Relaxed structures: F-43m BN(110) on I4/mmm BaO2(001)

3 cells of BN(110) on 2 of BaO2(001), with [001] along [100]; the film is strained by +5.0% and −1.0% in the plane and −0.7% along its normal. The learned potential PET-MAD placed the film on the substrate, for up to three pairs of terminations. DFT then relaxed up to 6 Å on each side of the interface, with the rest of the substrate held and the rest of the film rigid, and the same atoms of each slab alone.

The interface (33 B, 12 Ba, 33 N and 24 O atoms), relaxed in r2SCAN+rVV10:
102
Lattice="3.7904 0 0 0 7.5807 0 0 0 48" pbc="T T F"
O 3.787 3.781 7.375
O 3.787 7.572 7.375
Ba 1.89 1.881 8.133
Ba 1.89 5.672 8.133
O 3.784 3.783 8.868
O 3.784 7.573 8.868
O 1.892 1.896 10.772
O 1.892 5.687 10.772
Ba 3.787 3.784 11.513
Ba 3.787 7.574 11.513
O 1.895 1.895 12.25
O 1.895 5.686 12.25
O 0 0 14.167
O 0 3.79 14.167
Ba 1.895 1.895 14.912
Ba 1.895 5.686 14.912
O 0 0 15.657
O 0 3.79 15.657
O 1.895 1.895 17.573
O 1.895 5.686 17.573
Ba 0 0 18.318
Ba 0 3.79 18.318
O 1.895 1.895 19.063
O 1.895 5.686 19.063
O 0 0 20.98
O 0 3.79 20.98
Ba 1.894 1.898 21.726
Ba 1.895 5.686 21.725
O 3.788 3.799 22.46
O 3.79 7.579 22.456
O 1.88 1.858 24.392
O 1.837 5.757 24.428
Ba 3.743 0.018 25.096
Ba 3.774 3.798 25.143
O 1.903 1.955 25.87
O 1.977 5.651 25.903
N 0.352 2.474 27.998
N 0.352 4.976 27.994
N 0.36 7.519 27.952
B 1.061 1.21 28.135
B 1.066 6.243 28.115
B 1.053 3.724 28.203
N 2.205 1.2 29.146
B 3.114 2.461 29.147
B 3.111 4.99 29.143
N 2.207 6.257 29.14
B 3.118 7.519 29.126
N 2.208 3.724 29.17
B 1.217 1.197 30.476
N 0.28 2.462 30.478
B 1.215 3.729 30.489
N 0.278 4.995 30.474
B 1.22 6.255 30.471
N 0.28 7.515 30.464
N 2.178 1.201 31.725
B 3.125 2.465 31.725
N 2.178 3.728 31.725
B 3.125 4.992 31.725
N 2.178 6.255 31.725
B 3.125 7.518 31.725
B 1.23 1.201 32.994
N 0.283 2.465 32.994
B 1.23 3.728 32.994
N 0.283 4.992 32.994
B 1.23 6.255 32.994
N 0.283 7.518 32.994
N 2.178 1.201 34.262
B 3.125 2.465 34.262
N 2.178 3.728 34.262
B 3.125 4.992 34.262
N 2.178 6.255 34.262
B 3.125 7.518 34.262
B 1.23 1.201 35.53
N 0.283 2.465 35.53
B 1.23 3.728 35.53
N 0.283 4.992 35.53
B 1.23 6.255 35.53
N 0.283 7.518 35.53
N 2.178 1.201 36.798
B 3.125 2.465 36.798
N 2.178 3.728 36.798
B 3.125 4.992 36.798
N 2.178 6.255 36.798
B 3.125 7.518 36.798
B 1.223 1.201 38.035
B 1.223 3.728 38.035
B 1.223 6.255 38.035
N 0.281 2.464 38.051
N 0.281 4.991 38.051
N 0.281 7.518 38.051
N 2.209 1.201 39.37
B 3.118 2.464 39.383
N 2.209 3.728 39.37
B 3.118 4.991 39.383
N 2.209 6.255 39.37
B 3.118 7.518 39.383
B 1.038 1.201 40.338
B 1.038 3.728 40.338
B 1.038 6.255 40.338
N 0.359 2.464 40.548
N 0.359 4.991 40.548
N 0.359 7.518 40.548

The strained slab of F-43m BN(110) alone (33 B and 33 N atoms), relaxed in r2SCAN+rVV10:
66
Lattice="3.7904 0 0 0 7.5807 0 0 0 25.6" pbc="T T F"
N 0.321 2.519 6.511
N 0.32 5.046 6.511
N 0.321 7.573 6.511
B 1.003 1.256 6.709
B 1.002 3.783 6.709
B 1.003 6.31 6.709
N 2.165 1.256 7.687
B 3.071 2.519 7.667
N 2.164 3.783 7.686
B 3.071 5.046 7.667
N 2.165 6.31 7.687
B 3.072 7.573 7.666
B 1.175 1.256 9.02
N 0.237 2.519 9.009
B 1.176 3.783 9.019
N 0.237 5.046 9.01
B 1.175 6.31 9.019
N 0.237 7.573 9.009
N 2.137 1.256 10.263
B 3.085 2.52 10.263
N 2.137 3.783 10.263
B 3.085 5.047 10.263
N 2.137 6.31 10.263
B 3.085 7.574 10.263
B 1.189 1.256 11.532
N 0.242 2.52 11.532
B 1.189 3.783 11.532
N 0.242 5.047 11.532
B 1.189 6.31 11.532
N 0.242 7.574 11.532
N 2.137 1.256 12.8
B 3.085 2.52 12.8
N 2.137 3.783 12.8
B 3.085 5.047 12.8
N 2.137 6.31 12.8
B 3.085 7.574 12.8
B 1.189 1.256 14.068
N 0.242 2.52 14.068
B 1.189 3.783 14.068
N 0.242 5.047 14.068
B 1.189 6.31 14.068
N 0.242 7.574 14.068
N 2.137 1.256 15.336
B 3.085 2.52 15.336
N 2.137 3.783 15.336
B 3.085 5.047 15.336
N 2.137 6.31 15.336
B 3.085 7.574 15.336
B 1.182 1.256 16.573
N 0.24 2.519 16.588
B 1.182 3.783 16.573
N 0.24 5.046 16.588
B 1.182 6.31 16.573
N 0.24 7.573 16.588
N 2.168 1.256 17.908
B 3.077 2.519 17.921
N 2.168 3.783 17.908
B 3.077 5.046 17.921
N 2.168 6.31 17.908
B 3.077 7.573 17.921
B 0.997 1.256 18.876
B 0.997 3.783 18.876
B 0.997 6.31 18.876
N 0.318 2.519 19.086
N 0.318 5.046 19.086
N 0.318 7.573 19.086
